Relaxed crystal structures

Mn2Ru3Al4 (P-3m1), relaxed in r2SCAN:
{"group": "P-3m1", "cell": {"a": 4.251, "c": 7.828}, "sites": [["Mn", "2d", "1/3", "2/3", 0.2367], ["Ru", "1a", 0, 0, 0], ["Ru", "2d", "1/3", "2/3", 0.5765], ["Al", "2c", 0, 0, 0.3321], ["Al", "2d", "1/3", "2/3", 0.8982]]}

Tc2Fe3Al4 (P-3m1), relaxed in r2SCAN:
{"group": "P-3m1", "cell": {"a": 4.22, "c": 7.747}, "sites": [["Tc", "2d", "1/3", "2/3", 0.215], ["Fe", "1a", 0, 0, 0], ["Fe", "2d", "1/3", "2/3", 0.5377], ["Al", "2c", 0, 0, 0.3276], ["Al", "2d", "1/3", "2/3", 0.8812]]}

Mn2Ru3Ga4 (P-3m1), relaxed in r2SCAN:
{"group": "P-3m1", "cell": {"a": 4.275, "c": 7.893}, "sites": [["Mn", "2d", "1/3", "2/3", 0.2375], ["Ru", "1a", 0, 0, 0], ["Ru", "2d", "1/3", "2/3", 0.5821], ["Ga", "2c", 0, 0, 0.3371], ["Ga", "2d", "1/3", "2/3", 0.8998]]}

Re2Fe3Al4 (C2/m), relaxed in r2SCAN:
{"group": "C2/m", "cell": {"a": 8.835, "b": 4.219, "c": 7.724, "beta": 123.38}, "sites": [["Re", "4i", 0.3267, 0, 0.7733], ["Fe", "2a", 0, 0, 0], ["Fe", "4i", 0.3408, 0, 0.4456], ["Al", "4i", 0.02, 0, 0.3448], ["Al", "4i", 0.3343, 0, 0.1177]]}
